Relaxed structures from a DFT study of an adlayer of PtCp on Si-terminated PtSi(011) (axes b < a < c)

They can include metastable forms and reference structures, such as a clean host or a free molecule. Learned potentials proposed many of the starting structures, and made any amorphous part.

A slab (C30H30Pt54Si48), relaxed in rev-vdW-DF2 with the first 48 atoms held:
162
Lattice="13.2958 0 0 -5.9615 11.8844 0 0 0 27.5" pbc="T T F"
Si 6.135 1.099 6
Si 12.101 1.52 6
Si 1.321 4.07 6
Si 7.286 4.491 6
Si -3.494 7.041 6
Si 2.472 7.462 6
Si 4.988 10.012 6
Si -2.342 10.433 6
Pt 3.877 0.831 6.859
Pt 8.06 2.352 6.859
Pt -0.938 3.802 6.859
Pt 3.245 5.323 6.859
Pt 7.544 6.773 6.859
Pt -1.569 8.294 6.859
Pt 2.729 9.744 6.859
Pt 6.912 11.265 6.859
Pt 10.164 0.376 7.21
Pt 1.167 1.826 7.21
Pt 5.35 3.347 7.21
Pt 9.648 4.797 7.21
Pt 0.535 6.318 7.21
Pt 4.834 7.768 7.21
Pt -4.279 9.289 7.21
Pt 0.019 10.739 7.21
Si 7.906 0.108 8.069
Si 10.422 2.658 8.069
Si 3.091 3.079 8.069
Si 5.607 5.629 8.069
Si -1.723 6.051 8.069
Si 0.793 8.601 8.069
Si 6.758 9.022 8.069
Si -4.021 11.572 8.069
Si 4.608 0.151 9.099
Si 7.124 2.701 9.099
Si -0.206 3.122 9.099
Si 2.31 5.672 9.099
Si 8.275 6.093 9.099
Si -2.505 8.643 9.099
Si 3.461 9.065 9.099
Si 5.977 11.615 9.099
Pt 0.567 0.984 9.958
Pt 4.866 2.433 9.958
Pt 9.049 3.955 9.958
Pt 0.051 5.405 9.958
Pt 4.234 6.926 9.958
Pt 8.533 8.376 9.958
Pt -0.58 9.897 9.958
Pt 3.719 11.347 9.958
Pt 6.944 0.489 10.23
Pt 6.356 4.919 10.233
Pt -2.685 6.431 10.23
Pt -3.273 10.862 10.232
Pt 11.14 1.952 10.288
Pt 2.148 3.445 10.259
Pt 1.511 7.894 10.288
Pt 5.815 9.387 10.259
Si 2.895 1.278 11.089
Si -1.961 4.273 11.069
Si 4.125 4.612 11.112
Si 6.562 7.22 11.089
Si 1.706 10.215 11.069
Si 7.792 10.554 11.111
Si 8.904 1.641 11.174
Si -0.724 7.584 11.174
Si -0.511 1.094 12.278
Si 8.04 4.162 12.296
Si 0.651 4.551 12.257
Si 3.156 7.037 12.278
Si -1.589 10.104 12.296
Si 4.318 10.493 12.257
Si 5.5 1.685 12.38
Si 9.167 7.627 12.38
Pt 1.47 2.339 12.902
Pt 5.747 4.02 12.948
Pt 10.011 5.414 12.894
Pt 5.137 8.281 12.902
Pt -3.882 9.962 12.947
Pt 0.382 11.356 12.895
Pt 10.472 0.826 13.139
Pt -1.276 3.262 13.113
Pt 0.843 6.768 13.139
Pt 2.391 9.205 13.114
Pt 3.546 0.447 13.194
Pt 2.978 4.771 13.192
Pt 7.214 6.389 13.194
Pt 6.645 10.713 13.192
Pt 7.907 1.882 13.386
Pt -1.721 7.824 13.386
Si 1.257 0.141 14.11
Si 9.831 3.193 14.129
Si 4.924 6.083 14.11
Si 0.203 9.135 14.13
Si -1.123 5.54 14.193
Si 2.544 11.482 14.193
Si 3.331 2.729 14.451
Si 6.998 8.671 14.451
Pt 5.565 2.089 14.868
Pt 9.233 8.031 14.867
H -0.381 0.793 15.715
H 3.286 6.736 15.714
Pt -1.957 3.955 15.772
Pt 1.711 9.897 15.773
C 0.703 0.626 15.898
C 4.37 6.568 15.898
H 0.893 2.854 16.178
H 4.562 8.796 16.178
H 6.513 0.258 16.302
H -3.108 6.204 16.301
C 1.315 1.893 16.475
H 7.89 2.58 16.519
C 4.983 7.835 16.475
H -1.738 8.53 16.523
Pt 3.453 1.895 16.561
Pt 7.121 7.837 16.561
C 6.146 1.18 16.765
C -3.479 7.125 16.764
H 4.297 4.493 16.869
H 7.966 10.436 16.871
C 4.576 5.546 16.971
C -5.052 11.489 16.972
C 6.998 2.307 17.079
C -2.63 8.252 17.082
H 9.869 1.655 17.411
H 0.238 7.602 17.415
H 9.173 4.27 17.538
H -0.453 10.218 17.543
C 10.543 2.48 17.633
C 10.181 3.875 17.628
C 0.915 8.426 17.635
C 0.554 9.821 17.631
C 5.115 1.143 17.814
C 1.744 1.595 17.82
C 8.785 7.082 17.812
C 5.412 7.536 17.82
C -1.93 4.613 17.979
C 1.742 10.558 17.979
C 1.496 0.172 18.056
H 4.627 0.221 18.143
H 12.439 1.432 18.145
C 11.889 2.366 18.054
C 5.163 6.113 18.056
H 8.298 6.159 18.137
H 2.81 7.375 18.143
C 2.262 8.31 18.053
C 6.506 2.943 18.223
C -0.893 3.662 18.246
H -1.878 5.682 18.169
C -3.125 8.884 18.226
C 2.778 9.605 18.243
H 1.796 11.627 18.168
H 0.124 3.921 18.531
H 3.796 9.863 18.526
H 1.79 2.325 18.632
H 5.459 8.265 18.633
C 5.378 2.231 18.688
H 6.915 3.845 18.671
C 9.044 8.169 18.688
H -2.719 9.787 18.678
H 5.418 5.595 18.98
H -4.211 11.539 18.981
H 4.807 2.463 19.587
H 8.471 8.397 19.587

A slab (C30H30Pt54Si48), relaxed in rev-vdW-DF2 with the first 48 atoms held:
162
Lattice="13.2958 0 0 -5.9615 11.8844 0 0 0 27.5" pbc="T T F"
Si 6.135 1.099 6
Si 12.101 1.52 6
Si 1.321 4.07 6
Si 7.286 4.491 6
Si -3.494 7.041 6
Si 2.472 7.462 6
Si 4.988 10.012 6
Si -2.342 10.433 6
Pt 3.877 0.831 6.859
Pt 8.06 2.352 6.859
Pt -0.938 3.802 6.859
Pt 3.245 5.323 6.859
Pt 7.544 6.773 6.859
Pt -1.569 8.294 6.859
Pt 2.729 9.744 6.859
Pt 6.912 11.265 6.859
Pt 10.164 0.376 7.21
Pt 1.167 1.826 7.21
Pt 5.35 3.347 7.21
Pt 9.648 4.797 7.21
Pt 0.535 6.318 7.21
Pt 4.834 7.768 7.21
Pt -4.279 9.289 7.21
Pt 0.019 10.739 7.21
Si 7.906 0.108 8.069
Si 10.422 2.658 8.069
Si 3.091 3.079 8.069
Si 5.607 5.629 8.069
Si -1.723 6.051 8.069
Si 0.793 8.601 8.069
Si 6.758 9.022 8.069
Si -4.021 11.572 8.069
Si 4.608 0.151 9.099
Si 7.124 2.701 9.099
Si -0.206 3.122 9.099
Si 2.31 5.672 9.099
Si 8.275 6.093 9.099
Si -2.505 8.643 9.099
Si 3.461 9.065 9.099
Si 5.977 11.615 9.099
Pt 0.567 0.984 9.958
Pt 4.866 2.433 9.958
Pt 9.049 3.955 9.958
Pt 0.051 5.405 9.958
Pt 4.234 6.926 9.958
Pt 8.533 8.376 9.958
Pt -0.58 9.897 9.958
Pt 3.719 11.347 9.958
Pt 11.169 1.962 10.237
Pt 6.321 4.919 10.217
Pt 5.795 9.378 10.203
Pt 6.941 0.467 10.266
Pt 2.141 3.451 10.253
Pt -2.661 6.425 10.262
Pt 1.535 7.906 10.268
Pt -3.272 10.861 10.32
Si 6.56 7.211 11.038
Si 2.884 1.296 11.132
Si 8.915 1.65 11.09
Si -1.899 4.258 11.092
Si 1.69 10.208 11.124
Si 7.77 10.559 11.084
Si 4.058 4.659 11.158
Si -0.677 7.564 11.158
Si -0.41 1.209 12.238
Si 4.328 10.53 12.236
Si 5.512 1.597 12.304
Si 8.012 4.098 12.275
Si 3.184 7.139 12.287
Si 9.198 7.59 12.267
Si -1.65 10.122 12.347
Si 0.675 4.689 12.42
Pt 5.163 8.348 12.818
Pt 10.557 0.921 12.933
Pt 5.687 3.969 12.871
Pt 9.986 5.333 12.891
Pt 1.529 2.476 12.954
Pt 0.386 11.318 13.024
Pt 7.267 6.33 13.111
Pt 0.948 6.956 13.053
Pt -1.24 3.354 13.191
Pt -1.813 7.854 13.2
Pt 2.418 9.368 13.241
Pt -4.015 9.814 13.241
Pt 6.659 10.835 13.152
Pt 3.493 0.385 13.288
Pt 7.953 1.826 13.297
Pt 3.065 4.939 13.387
Si 1.253 0.217 14.103
Si 7.346 8.585 14.143
Si 3.668 2.764 14.2
Si 9.798 3.086 14.165
Si 5.078 6.216 14.196
Si 0.102 9.07 14.165
Si 2.77 11.592 14.196
Si -1.756 5.237 14.699
Pt 5.801 1.839 14.854
Pt 5.457 9.453 15.332
Pt -0.46 6.885 15.499
H -0.379 0.981 15.731
H 11.44 0.258 15.846
Pt 6.657 6.999 15.828
C 0.665 0.657 15.873
C -0.134 9.693 16.04
H 0.412 10.647 16.03
C 3.34 11.577 16.049
Pt 10.944 3.514 16.123
C 4.832 11.32 16.125
Pt 3.565 1.515 16.173
H -2.222 10.563 16.15
H 9.105 0.747 16.328
H 1.194 2.804 16.32
H 5.926 4.049 16.284
C 1.44 1.762 16.526
H 7.983 2.353 16.547
C -1.532 9.798 16.506
H 7.808 10.389 16.535
C 5.861 3.037 16.677
H 9.556 6.742 16.666
C 0.431 8.518 16.784
C -5.103 11.378 16.779
C 6.968 2.15 16.881
H 8.052 4.545 16.917
H 1.493 8.322 16.911
C 8.579 6.694 17.145
C 2.796 10.647 17.087
C 5.098 10.403 17.211
C 7.774 5.526 17.28
H 1.747 10.544 17.326
C -1.813 8.772 17.355
C -0.635 7.917 17.498
C 4.776 2.603 17.58
C 1.995 1.256 17.733
C 7.851 7.793 17.699
C 3.793 9.993 17.733
H -2.771 8.574 17.834
H 8.191 8.823 17.75
H 5.992 10.426 17.836
C -4.32 11.726 17.835
C 6.607 1.228 17.934
C 6.553 5.897 17.926
H 4.094 3.343 18.013
H -0.003 4.098 18.04
H -0.553 1.436 18.079
C 12.021 2.244 18.142
C -0.988 3.642 18.108
C 11.071 4.35 18.239
H 5.74 5.231 18.201
C 6.594 7.304 18.172
H 7.251 0.444 18.322
H 10.098 1.128 18.309
C 10.626 2.078 18.252
C 10.024 3.373 18.302
H -2.349 5.426 18.328
H -0.508 7.158 18.272
C 5.329 1.504 18.369
H 8.973 3.575 18.483
H 3.646 9.277 18.544
H 2.303 1.863 18.586
H -3.968 11.064 18.626
H 5.82 7.892 18.655
H 4.792 0.969 19.151

A slab (C30H30Pt54Si48), relaxed in rev-vdW-DF2 with the first 48 atoms held:
162
Lattice="13.2958 0 0 -5.9615 11.8844 0 0 0 27.5" pbc="T T F"
Si 6.135 1.099 6
Si 12.101 1.52 6
Si 1.321 4.07 6
Si 7.286 4.491 6
Si -3.494 7.041 6
Si 2.472 7.462 6
Si 4.988 10.012 6
Si -2.342 10.433 6
Pt 3.877 0.831 6.859
Pt 8.06 2.352 6.859
Pt -0.938 3.802 6.859
Pt 3.245 5.323 6.859
Pt 7.544 6.773 6.859
Pt -1.569 8.294 6.859
Pt 2.729 9.744 6.859
Pt 6.912 11.265 6.859
Pt 10.164 0.376 7.21
Pt 1.167 1.826 7.21
Pt 5.35 3.347 7.21
Pt 9.648 4.797 7.21
Pt 0.535 6.318 7.21
Pt 4.834 7.768 7.21
Pt -4.279 9.289 7.21
Pt 0.019 10.739 7.21
Si 7.906 0.108 8.069
Si 10.422 2.658 8.069
Si 3.091 3.079 8.069
Si 5.607 5.629 8.069
Si -1.723 6.051 8.069
Si 0.793 8.601 8.069
Si 6.758 9.022 8.069
Si -4.021 11.572 8.069
Si 4.608 0.151 9.099
Si 7.124 2.701 9.099
Si -0.206 3.122 9.099
Si 2.31 5.672 9.099
Si 8.275 6.093 9.099
Si -2.505 8.643 9.099
Si 3.461 9.065 9.099
Si 5.977 11.615 9.099
Pt 0.567 0.984 9.958
Pt 4.866 2.433 9.958
Pt 9.049 3.955 9.958
Pt 0.051 5.405 9.958
Pt 4.234 6.926 9.958
Pt 8.533 8.376 9.958
Pt -0.58 9.897 9.958
Pt 3.719 11.347 9.958
Pt 6.953 0.477 10.277
Pt 11.154 1.969 10.286
Pt 2.144 3.437 10.262
Pt 6.351 4.927 10.266
Pt -2.677 6.423 10.273
Pt 1.525 7.909 10.29
Pt 5.811 9.381 10.251
Pt -3.275 10.876 10.257
Si 2.898 1.285 11.097
Si 4.111 4.618 11.13
Si 6.578 7.229 11.092
Si 1.706 10.215 11.149
Si 7.774 10.566 11.132
Si 8.922 1.638 11.181
Si -1.957 4.278 11.153
Si -0.71 7.582 11.17
Si 0.685 4.59 12.182
Si 4.337 10.556 12.201
Si -0.498 1.177 12.266
Si 5.55 1.625 12.319
Si 8.014 4.131 12.29
Si 3.198 7.094 12.255
Si -1.605 10.038 12.319
Si 9.221 7.582 12.387
Pt 1.498 2.33 12.902
Pt 9.965 5.294 12.945
Pt 5.171 8.297 12.886
Pt 5.724 3.973 13.003
Pt -3.912 9.959 12.963
Pt 0.335 11.226 12.955
Pt 10.523 0.92 13.133
Pt 0.955 6.834 13.118
Pt 3.605 0.474 13.207
Pt -1.156 3.364 13.197
Pt 3.002 4.829 13.236
Pt 7.249 6.411 13.201
Pt 2.499 9.303 13.192
Pt 6.633 10.807 13.228
Pt 7.863 1.878 13.298
Pt -1.718 7.763 13.307
Si 1.296 0.162 14.083
Si 9.819 3.127 14.087
Si 4.965 6.114 14.076
Si 0.222 9.032 14.1
Si 3.791 2.71 14.362
Si 7.305 8.721 14.38
Si 0.136 5.171 14.72
Si 3.509 11.183 14.691
Pt -3.874 8.157 15.153
Pt -1.978 5.891 15.303
Pt 7.406 0.178 15.37
Pt 5.864 2.485 15.383
Pt 1.736 3.495 15.434
Pt 5.202 9.537 15.382
C 1.188 0.429 15.982
C 9.846 3.295 15.994
C 4.755 6.451 15.955
C 0.136 9.304 15.992
H -2.104 9.65 16.229
H 9.789 2.231 16.313
H -1.212 3.398 16.286
H 2.55 5.982 16.294
H -4.38 11.334 16.337
H 12.273 0.067 16.414
C 11.144 3.928 16.389
H 5.175 5.506 16.368
H 0.201 8.263 16.376
C 2.051 1.547 16.509
C 3.378 6.666 16.489
C 5.53 7.625 16.495
C -1.096 9.985 16.48
C 1.249 10.166 16.525
C -0.147 0.694 16.598
H 7.757 3.99 16.579
H 3.116 1.384 16.659
C 8.831 4.123 16.7
H 6.581 7.505 16.738
H 2.25 9.773 16.664
H 8.319 7.271 17.244
C 8.918 8.192 17.233
H 7.259 9.755 17.23
C 1.254 2.379 17.349
H 3.635 3.939 17.35
C -2.404 4.959 17.32
C 3.338 7.779 17.26
C 4.647 8.438 17.27
C -0.771 11.048 17.252
C 0.683 11.2 17.308
C -0.085 1.784 17.401
H 4.851 1.549 17.525
C 5.392 2.498 17.454
C 9.444 5.026 17.509
C 8.212 9.426 17.645
C 4.603 3.701 17.792
H 2.471 8.122 17.823
H -1.49 11.666 17.785
H -0.899 2.17 18.013
H -1.663 5.358 18.015
H 1.66 3.002 18.149
H -2.423 7.387 18.081
C -3.18 8.164 18.096
H 4.981 9.085 18.084
H 1.211 11.741 18.093
H 8.95 5.701 18.201
C 6.585 2.597 18.322
H 7.397 1.875 18.354
C -4.354 10.066 18.609
C 5.281 4.44 18.724
C -3.174 9.277 18.892
C 6.508 3.75 19.056
H -4.615 11.01 19.088
H 4.954 5.389 19.151
H -2.406 9.535 19.62
H 7.248 4.098 19.776

A slab (C35H35Pt55Si48), relaxed in rev-vdW-DF2 with the first 48 atoms held:
173
Lattice="13.2958 0 0 -5.9615 11.8844 0 0 0 27.5" pbc="T T F"
Si 6.135 1.099 6
Si 12.101 1.52 6
Si 1.321 4.07 6
Si 7.286 4.491 6
Si -3.494 7.041 6
Si 2.472 7.462 6
Si 4.988 10.012 6
Si -2.342 10.433 6
Pt 3.877 0.831 6.859
Pt 8.06 2.352 6.859
Pt -0.938 3.802 6.859
Pt 3.245 5.323 6.859
Pt 7.544 6.773 6.859
Pt -1.569 8.294 6.859
Pt 2.729 9.744 6.859
Pt 6.912 11.265 6.859
Pt 10.164 0.376 7.21
Pt 1.167 1.826 7.21
Pt 5.35 3.347 7.21
Pt 9.648 4.797 7.21
Pt 0.535 6.318 7.21
Pt 4.834 7.768 7.21
Pt -4.279 9.289 7.21
Pt 0.019 10.739 7.21
Si 7.906 0.108 8.069
Si 10.422 2.658 8.069
Si 3.091 3.079 8.069
Si 5.607 5.629 8.069
Si -1.723 6.051 8.069
Si 0.793 8.601 8.069
Si 6.758 9.022 8.069
Si -4.021 11.572 8.069
Si 4.608 0.151 9.099
Si 7.124 2.701 9.099
Si -0.206 3.122 9.099
Si 2.31 5.672 9.099
Si 8.275 6.093 9.099
Si -2.505 8.643 9.099
Si 3.461 9.065 9.099
Si 5.977 11.615 9.099
Pt 0.567 0.984 9.958
Pt 4.866 2.433 9.958
Pt 9.049 3.955 9.958
Pt 0.051 5.405 9.958
Pt 4.234 6.926 9.958
Pt 8.533 8.376 9.958
Pt -0.58 9.897 9.958
Pt 3.719 11.347 9.958
Pt 2.114 3.455 10.244
Pt 6.964 0.463 10.252
Pt 11.161 1.985 10.295
Pt 6.357 4.933 10.264
Pt -2.665 6.411 10.259
Pt 1.556 7.932 10.277
Pt 5.791 9.354 10.259
Pt -3.277 10.863 10.267
Si 2.873 1.297 11.076
Si 8.909 1.666 11.145
Si 4.107 4.625 11.07
Si -0.682 7.581 11.102
Si 1.77 10.201 11.15
Si 7.748 10.572 11.069
Si -1.942 4.282 11.167
Si 6.513 7.234 11.168
Si -0.48 1.174 12.247
Si 5.556 1.659 12.227
Si -1.647 10.074 12.241
Si 8.032 4.246 12.276
Si 0.683 4.631 12.32
Si 3.229 7.178 12.301
Si 9.177 7.54 12.262
Si 4.287 10.531 12.346
Pt 1.534 2.36 12.914
Pt 0.955 6.959 12.926
Pt 0.284 11.31 12.859
Pt 10.448 0.947 13.026
Pt 10.028 5.333 12.984
Pt -3.953 9.892 13.032
Pt 5.71 3.938 13.054
Pt -1.801 7.84 13.124
Pt 5.142 8.355 13.077
Pt 3.603 0.416 13.174
Pt 3.032 4.79 13.176
Pt 6.662 10.84 13.158
Pt 7.871 2.041 13.263
Pt -1.198 3.321 13.251
Pt 7.218 6.367 13.295
Pt 2.336 9.442 13.368
Si 1.34 0.173 14.052
Si 3.845 2.647 14.112
Si 9.829 3.199 14.187
Si 4.923 6.097 14.162
Si 7.662 8.655 14.174
Si 0.026 9.084 14.201
Si 2.698 11.636 14.477
Si -0.751 4.795 15.035
Pt 6.613 0.768 15.211
Pt 1.406 5.622 15.221
H -1.54 10.743 15.312
Pt 6.003 9.58 15.524
Pt -0.872 7.013 15.632
H 11.705 0.41 15.724
C -1.063 9.871 15.787
C 1.191 0.472 15.931
Pt 7.498 7.265 15.938
H -2.982 8.646 15.851
C 4.266 6.101 15.996
H 0.113 0.661 16.097
Pt 11.206 3.247 16.087
C 5.196 11.448 16.138
H 6.064 3.811 16.209
H 4.192 8.354 16.237
C -1.963 8.755 16.228
C 3.696 11.564 16.151
Pt 4.177 1.835 16.258
H 1.535 2.67 16.273
C 3.171 5.126 16.386
H 9.436 0.726 16.464
C 1.919 1.668 16.478
H 8.202 2.401 16.482
H 3.383 4.057 16.476
H 5.204 5.886 16.549
C 3.713 7.401 16.463
H -4.576 10.195 16.611
C 7.236 1.987 16.8
C 6.059 2.893 16.797
H 10.062 6.349 16.827
C -4.296 11.231 16.793
C -0.183 10.112 16.919
H 0.543 10.926 16.938
H 8.215 4.433 17
C 2.21 5.817 17.205
C 2.57 7.232 17.18
C 9.088 6.457 17.301
C 3.297 10.64 17.259
C 5.612 10.704 17.306
C 8.107 5.434 17.403
C -1.475 8.307 17.491
H 2.276 10.355 17.488
H 1.973 8.025 17.624
C 2.56 1.276 17.685
C -3.51 11.705 17.794
C 8.519 7.65 17.884
C -0.388 9.165 17.893
C 4.395 10.19 17.926
H 6.548 10.847 17.851
C 5.335 2.672 18.015
H 1.585 5.365 17.975
H -4.269 8.597 18.041
C 7.168 1.273 18.084
H 0.333 3.68 18.081
C -1.887 4.002 18.141
C 6.984 5.944 18.128
C -0.664 3.258 18.177
H -1.98 5.083 18.182
H -1.981 7.618 18.165
C 10.342 3.045 18.304
H 7.894 0.533 18.417
H 9.292 3.288 18.439
H 6.091 5.382 18.391
C 7.219 7.304 18.402
H -0.24 1.097 18.543
C 10.933 1.765 18.539
H 2.74 1.924 18.543
C 12.324 1.899 18.458
H 4.63 3.374 18.465
H -3.018 11.11 18.565
H 10.385 0.843 18.713
C 6.048 1.658 18.771
H 0.161 9.071 18.83
H 4.376 9.509 18.779
H 6.543 7.987 18.909
H 5.721 1.261 19.733

A slab (C35H35Pt55Si48), relaxed in rev-vdW-DF2 with the first 48 atoms held:
173
Lattice="13.2958 0 0 -5.9615 11.8844 0 0 0 27.5" pbc="T T F"
Si 6.135 1.099 6
Si 12.101 1.52 6
Si 1.321 4.07 6
Si 7.286 4.491 6
Si -3.494 7.041 6
Si 2.472 7.462 6
Si 4.988 10.012 6
Si -2.342 10.433 6
Pt 3.877 0.831 6.859
Pt 8.06 2.352 6.859
Pt -0.938 3.802 6.859
Pt 3.245 5.323 6.859
Pt 7.544 6.773 6.859
Pt -1.569 8.294 6.859
Pt 2.729 9.744 6.859
Pt 6.912 11.265 6.859
Pt 10.164 0.376 7.21
Pt 1.167 1.826 7.21
Pt 5.35 3.347 7.21
Pt 9.648 4.797 7.21
Pt 0.535 6.318 7.21
Pt 4.834 7.768 7.21
Pt -4.279 9.289 7.21
Pt 0.019 10.739 7.21
Si 7.906 0.108 8.069
Si 10.422 2.658 8.069
Si 3.091 3.079 8.069
Si 5.607 5.629 8.069
Si -1.723 6.051 8.069
Si 0.793 8.601 8.069
Si 6.758 9.022 8.069
Si -4.021 11.572 8.069
Si 4.608 0.151 9.099
Si 7.124 2.701 9.099
Si -0.206 3.122 9.099
Si 2.31 5.672 9.099
Si 8.275 6.093 9.099
Si -2.505 8.643 9.099
Si 3.461 9.065 9.099
Si 5.977 11.615 9.099
Pt 0.567 0.984 9.958
Pt 4.866 2.433 9.958
Pt 9.049 3.955 9.958
Pt 0.051 5.405 9.958
Pt 4.234 6.926 9.958
Pt 8.533 8.376 9.958
Pt -0.58 9.897 9.958
Pt 3.719 11.347 9.958
Pt 2.143 3.414 10.214
Pt 6.364 4.945 10.248
Pt 1.553 7.922 10.234
Pt -3.268 10.896 10.239
Pt 6.932 0.442 10.256
Pt 11.157 1.948 10.293
Pt -2.671 6.386 10.275
Pt 5.786 9.371 10.293
Si 2.973 1.28 11.139
Si 8.897 1.653 11.11
Si 4.121 4.593 11.094
Si 6.515 7.242 11.105
Si -0.698 7.594 11.095
Si 1.698 10.204 11.122
Si 7.756 10.586 11.102
Si -1.936 4.239 11.17
Si 0.718 4.656 12.211
Si -0.473 1.211 12.28
Si 8.064 4.171 12.265
Si 3.306 7.17 12.293
Si 9.175 7.55 12.262
Si -1.584 10.077 12.294
Si 4.41 10.506 12.296
Si 5.437 1.606 12.54
Pt 1.508 2.428 12.745
Pt 5.769 3.938 12.916
Pt 0.958 6.938 12.922
Pt -3.958 9.871 12.902
Pt 10.585 0.998 13.065
Pt 9.998 5.349 13.063
Pt 3.54 0.293 13.223
Pt 7.809 1.877 13.222
Pt 3.031 4.894 13.155
Pt 7.253 6.381 13.192
Pt -1.848 7.804 13.175
Pt 5.206 8.318 13.238
Pt 2.449 9.342 13.233
Pt 6.68 10.827 13.234
Pt 0.357 11.237 13.161
Pt -1.16 3.546 13.388
Si 2.643 11.619 14.039
Si 9.857 3.129 14.092
Si 5.015 5.935 14.111
Si 7.534 8.697 14.118
Si -0.889 5.837 14.231
Si 0.151 8.891 14.21
Si -4.602 11.874 14.324
Pt 4.559 2.351 14.879
Si 2.452 3.21 14.897
Pt 0.416 2.113 15.209
H 9.051 7.716 15.699
Pt 9.929 0.224 15.757
H 7.038 4.822 15.79
H 3.556 0.214 15.882
Pt 3.882 4.931 15.912
Pt -0.884 7.554 15.868
C 8.313 8.53 15.865
Pt 8.789 2.593 15.976
H -3.208 9.862 16.186
H 0.163 11.562 16.216
C 4.229 0.903 16.43
C -4.258 9.732 16.446
H 11.498 2.529 16.492
Pt -5.216 11.672 16.525
C 7.529 4.272 16.591
H 4.532 7.695 16.622
H 9.557 5.256 16.673
H 2.701 9.353 16.737
H 1.951 6.996 16.784
H 6.588 7.382 16.763
C 5.456 0.219 16.886
C 7.306 8.182 16.904
C -0.852 2.249 16.975
C 8.877 4.502 17.065
C 4.159 6.796 17.108
C 2.773 6.454 17.245
H 5.914 2.908 17.355
H 1.995 11.879 17.374
C 6.925 3.293 17.451
H -0.022 4.257 17.484
C 3.126 9.99 17.512
C 3.002 11.464 17.522
H 11.787 0.187 17.649
C 12.548 0.971 17.7
C 3.61 1.423 17.67
H 2.665 1.961 17.698
C -0.107 3.209 17.762
C 4.928 5.82 17.838
C -4.796 9.96 17.762
C -0.339 6.91 17.926
C -0.276 8.345 17.919
C 2.698 5.278 18.05
H 6.005 5.813 17.975
H 0.495 6.236 18.046
C -1.721 6.538 18.017
C -1.622 8.825 18.02
H 0.627 8.95 17.97
C 7.394 9.021 17.966
H -1.891 9.878 18.033
H -2.079 5.515 18.076
C -2.495 7.716 18.108
C 5.537 0.321 18.248
C 9.092 3.636 18.185
H -3.579 7.748 18.175
H 1.805 4.731 18.323
C 7.887 2.899 18.401
C 4.02 4.884 18.401
C 3.83 9.601 18.622
H -4.222 10.376 18.595
C 4.396 1.079 18.734
C 9.649 0 18.762
C 0.06 1.2 18.834
H 10.015 3.544 18.755
H 6.753 9.009 18.847
C 0.46 2.566 18.854
H 4.083 8.58 18.904
H 0.349 11.771 18.884
H 4.291 3.999 18.97
H 9.75 1.027 19.1
H 7.743 2.126 19.151
C 4.176 10.775 19.395
H 0.299 0.46 19.597
H 1.121 3.009 19.599
H 4.203 1.313 19.782
H 4.74 10.767 20.328
